Relaxed structures from a DFT study of an adlayer of acac on Co/Si-terminated CoSi2(110)

They can include metastable forms and reference structures, such as a clean host or a free molecule. Learned potentials proposed many of the starting structures, and made any amorphous part.

A slab (40 C, 40 Co, 56 H, 16 O and 80 Si atoms), relaxed in rev-vdW-DF2 with the first 72 atoms held:
232
Lattice="13.1029 0 0 -4.3676 12.3535 0 0 0 27.5" pbc="T T F"
Co 0 0 6
Co 6.551 0 6
Si 2.184 0.772 6
Si 8.735 0.772 6
Si 0 2.316 6
Si 6.551 2.316 6
Co 2.184 3.088 6
Co 8.735 3.088 6
Si 4.368 3.861 6
Si 10.919 3.861 6
Si 2.184 5.405 6
Si 8.735 5.405 6
Co -2.184 6.177 6
Co 4.368 6.177 6
Si 0 6.949 6
Si 6.551 6.949 6
Si -2.184 8.493 6
Si 4.368 8.493 6
Co 0 9.265 6
Co 6.552 9.265 6
Si 2.184 10.037 6
Si 8.735 10.037 6
Si 0 11.581 6
Si 6.551 11.581 6
Co 3.276 0 7.891
Co 9.827 0 7.891
Si 5.46 0.772 7.891
Si 12.011 0.772 7.891
Si 3.276 2.316 7.891
Si 9.827 2.316 7.891
Co -1.092 3.088 7.891
Co 5.459 3.088 7.891
Si 1.092 3.861 7.891
Si 7.643 3.861 7.891
Si -1.092 5.405 7.891
Si 5.46 5.405 7.891
Co 1.092 6.177 7.891
Co 7.643 6.177 7.891
Si 3.276 6.949 7.891
Si 9.827 6.949 7.891
Si 1.092 8.493 7.891
Si 7.643 8.493 7.891
Co -3.276 9.265 7.891
Co 3.276 9.265 7.891
Si -1.092 10.037 7.891
Si 5.46 10.037 7.891
Si -3.276 11.581 7.891
Si 3.276 11.581 7.891
Co 0 0 9.783
Co 6.551 0 9.783
Si 2.184 0.772 9.783
Si 8.735 0.772 9.783
Si 0 2.316 9.783
Si 6.551 2.316 9.783
Co 2.184 3.088 9.783
Co 8.735 3.088 9.783
Si 4.368 3.861 9.783
Si 10.919 3.861 9.783
Si 2.184 5.405 9.783
Si 8.735 5.405 9.783
Co -2.184 6.177 9.783
Co 4.368 6.177 9.783
Si 0 6.949 9.783
Si 6.551 6.949 9.783
Si -2.184 8.493 9.783
Si 4.368 8.493 9.783
Co 0 9.265 9.783
Co 6.552 9.265 9.783
Si 2.184 10.037 9.783
Si 8.735 10.037 9.783
Si 0 11.581 9.783
Si 6.551 11.581 9.783
Si 3.347 11.535 11.538
Co 9.833 0.004 11.635
Si 5.473 0.768 11.623
Si 9.815 2.245 11.633
Si 3.278 2.276 11.649
Co 5.47 3.086 11.63
Co 11.986 3.07 11.618
Si 1.044 3.91 11.597
Si 9.817 7.017 11.575
Co 3.27 9.202 11.644
Si 5.44 10.066 11.621
Si 7.671 3.734 11.689
Si -1.122 5.397 11.657
Si 5.516 5.41 11.672
Si 3.311 6.895 11.708
Si 1.082 8.503 11.661
Si 7.654 8.47 11.688
Si 12.028 0.738 11.751
Si -1.031 9.997 11.766
Si -3.296 11.644 11.752
Co -1.077 12.322 11.813
Co 7.776 6.03 11.873
Co 1.03 6.237 11.856
Co -3.267 9.319 11.866
Co 6.826 0.014 13.416
Si 6.549 2.239 13.39
Si 0.068 2.333 13.374
Co 2.152 3.178 13.401
Si 10.782 3.797 13.355
Si 4.307 3.865 13.368
Si 2.31 5.375 13.431
Co 10.643 6.065 13.418
Si 4.424 8.403 13.406
Co 6.455 9.322 13.417
Si 2.278 10.124 13.421
Si 0.304 11.558 13.419
Si 6.666 7.04 13.543
Si -2.086 8.344 13.501
Co 4.5 6.118 13.622
Co 0.166 9.17 13.638
Si 8.568 10.192 13.632
Si 6.495 11.659 13.57
Co 0.041 0.07 13.732
Si 2.214 0.89 13.658
Co 8.754 2.527 13.689
Si 8.636 4.89 13.696
Si -0.281 6.756 13.79
Si 8.751 0.005 14.506
O 11.857 2.973 14.625
O 5.459 3.104 14.65
O 3.192 9.091 14.725
O 7.467 6.935 15.038
O -2.514 8.624 15.214
O 2.81 1.253 15.33
C 9.924 6.327 15.282
H 2.098 7.161 15.323
O 8.146 9.65 15.343
H -2.316 11.166 15.25
C 8.394 5.902 15.352
H -0.575 11.064 15.507
H 0.765 4.167 15.611
O 4.706 5.967 15.62
O -0.334 6.348 15.603
O 9.013 2.542 15.697
O 0.409 9.171 15.658
O 0.026 0.371 15.77
H 5.473 9.717 15.841
H 5.475 0.791 15.905
H 2.322 5.502 15.938
H 10.406 5.552 15.904
C 10.29 7.588 15.916
C 5.43 2.929 16.005
C -1.037 3.139 15.962
C 3.417 9.248 16.05
C -1.523 11.341 15.997
H 0.987 2.512 16.096
C 1.966 6.516 16.198
H 5.134 8.031 16.194
O 3.932 12.151 16.249
H 7.004 1.565 16.257
C 0.37 3.4 16.294
H 6.406 11.352 16.294
C 2.897 0.413 16.366
C 4.819 9.058 16.44
C 5.927 1.627 16.462
H 7.413 4.425 16.612
C 0.548 6.391 16.591
C 8.3 9.812 16.634
C 4.805 5.311 16.692
C 8.034 5.319 16.707
C 1.006 9.4 16.747
C 9.667 2.754 16.758
H -1.68 10.682 16.846
H 10.812 0.639 16.87
C 11.064 3.043 16.874
C 5.08 3.919 16.861
H 7.274 7.944 16.931
C 2.421 9.484 16.936
C -4.186 12.246 16.934
H 2.584 6.877 17.018
C 6.115 11.98 17.146
H 0.512 3.703 17.331
H 8.937 5.064 17.269
H 7.474 6.054 17.301
C 8.877 10.874 17.301
C 4.654 11.96 17.341
C -2.634 7.751 17.372
H 5.77 1.48 17.532
C 7.634 8.79 17.52
H 4.939 9.246 17.511
H -1.587 7.479 17.574
C 3.122 0.752 17.682
H -2.77 8.797 17.665
H 0.687 1.767 17.941
H 11.384 3.222 17.897
H 5.106 3.612 17.905
H 4.44 7.082 17.929
H -0.814 9.302 17.921
H 7.884 2.552 17.99
O 2.672 3.081 18.011
C 4.652 6.016 18.029
C 0.331 6.202 17.952
H 9.854 7.065 17.957
H 6.789 9.271 18.031
C 0.236 9.555 18.035
H 2.749 9.641 17.962
H 6.639 11.658 18.047
C 0.182 0.824 18.138
C 8.965 2.679 18.099
H 8.307 8.449 18.314
H -1.041 12.233 18.307
H 12.246 1.053 18.421
C 3.111 1.992 18.417
H 0.352 10.595 18.379
H 8.944 10.711 18.38
O -1.851 5.313 18.452
H 1.261 6.341 18.511
H 3.837 5.521 18.585
H 5.57 5.888 18.626
C 4.191 11.764 18.63
H 9.36 1.833 18.68
H 9.187 3.587 18.68
O 1.822 12.08 18.652
C -0.701 5.634 18.79
H 0.678 8.914 18.813
H 0.662 0.337 18.996
C 2.891 11.877 19.244
H 5 11.602 19.347
C 3.628 1.88 19.847
H 4.554 1.287 19.891
H 0.52 4.571 20.224
C -0.25 5.362 20.221
H 3.785 2.884 20.263
H 2.88 1.361 20.471
H 0.207 6.255 20.675
H -1.107 5.037 20.822
C 2.887 11.764 20.766
H 3.509 10.927 21.116
H 1.857 11.64 21.123
H 7.671 0.331 21.209

A slab (40 Co and 80 Si atoms), relaxed in rev-vdW-DF2 with the first 72 atoms held:
120
Lattice="13.1029 0 0 -4.3676 12.3535 0 0 0 27.5" pbc="T T F"
Co 0 0 6
Co 6.551 0 6
Si 2.184 0.772 6
Si 8.735 0.772 6
Si 0 2.316 6
Si 6.551 2.316 6
Co 2.184 3.088 6
Co 8.735 3.088 6
Si 4.368 3.861 6
Si 10.919 3.861 6
Si 2.184 5.405 6
Si 8.735 5.405 6
Co -2.184 6.177 6
Co 4.368 6.177 6
Si 0 6.949 6
Si 6.551 6.949 6
Si -2.184 8.493 6
Si 4.368 8.493 6
Co 0 9.265 6
Co 6.552 9.265 6
Si 2.184 10.037 6
Si 8.735 10.037 6
Si 0 11.581 6
Si 6.551 11.581 6
Co 3.276 0 7.891
Co 9.827 0 7.891
Si 5.46 0.772 7.891
Si 12.011 0.772 7.891
Si 3.276 2.316 7.891
Si 9.827 2.316 7.891
Co -1.092 3.088 7.891
Co 5.459 3.088 7.891
Si 1.092 3.861 7.891
Si 7.643 3.861 7.891
Si -1.092 5.405 7.891
Si 5.46 5.405 7.891
Co 1.092 6.177 7.891
Co 7.643 6.177 7.891
Si 3.276 6.949 7.891
Si 9.827 6.949 7.891
Si 1.092 8.493 7.891
Si 7.643 8.493 7.891
Co -3.276 9.265 7.891
Co 3.276 9.265 7.891
Si -1.092 10.037 7.891
Si 5.46 10.037 7.891
Si -3.276 11.581 7.891
Si 3.276 11.581 7.891
Co 0 0 9.783
Co 6.551 0 9.783
Si 2.184 0.772 9.783
Si 8.735 0.772 9.783
Si 0 2.316 9.783
Si 6.551 2.316 9.783
Co 2.184 3.088 9.783
Co 8.735 3.088 9.783
Si 4.368 3.861 9.783
Si 10.919 3.861 9.783
Si 2.184 5.405 9.783
Si 8.735 5.405 9.783
Co -2.184 6.177 9.783
Co 4.368 6.177 9.783
Si 0 6.949 9.783
Si 6.551 6.949 9.783
Si -2.184 8.493 9.783
Si 4.368 8.493 9.783
Co 0 9.265 9.783
Co 6.552 9.265 9.783
Si 2.184 10.037 9.783
Si 8.735 10.037 9.783
Si 0 11.581 9.783
Si 6.551 11.581 9.783
Co 3.276 0 11.64
Co 5.46 3.088 11.64
Co 7.643 6.177 11.639
Co -3.276 9.265 11.64
Co 9.827 0 11.652
Si 5.471 0.764 11.699
Si 12.024 0.763 11.699
Si 3.265 2.324 11.699
Si 9.814 2.326 11.699
Co -1.092 3.088 11.653
Si 1.105 3.851 11.699
Si 7.655 3.853 11.7
Si -1.105 5.414 11.699
Si 5.448 5.413 11.7
Co 1.092 6.177 11.653
Si 3.289 6.939 11.699
Si 9.838 6.941 11.7
Si 1.079 8.502 11.699
Si 7.632 8.501 11.7
Co 3.276 9.265 11.652
Si -1.081 10.029 11.699
Si 5.473 10.028 11.699
Si -3.287 11.589 11.699
Si 3.263 11.591 11.699
Si 2.204 0.758 13.544
Si 8.736 0.772 13.535
Si -0.001 2.317 13.535
Si 6.532 2.33 13.545
Si 4.388 3.847 13.545
Si 10.921 3.86 13.535
Si 2.183 5.404 13.535
Si 8.713 5.42 13.546
Si 0 6.948 13.535
Si 6.572 6.934 13.545
Si -2.204 8.507 13.545
Si 4.366 8.494 13.535
Si 2.185 10.036 13.535
Si 8.755 10.023 13.545
Si -0.02 11.596 13.544
Si 6.551 11.582 13.535
Co 6.548 0.002 13.579
Co 2.187 3.086 13.579
Co 8.733 3.091 13.579
Co 4.371 6.175 13.579
Co 10.915 6.178 13.579
Co -0.003 9.267 13.579
Co 6.554 9.263 13.579
Co -4.364 12.352 13.579
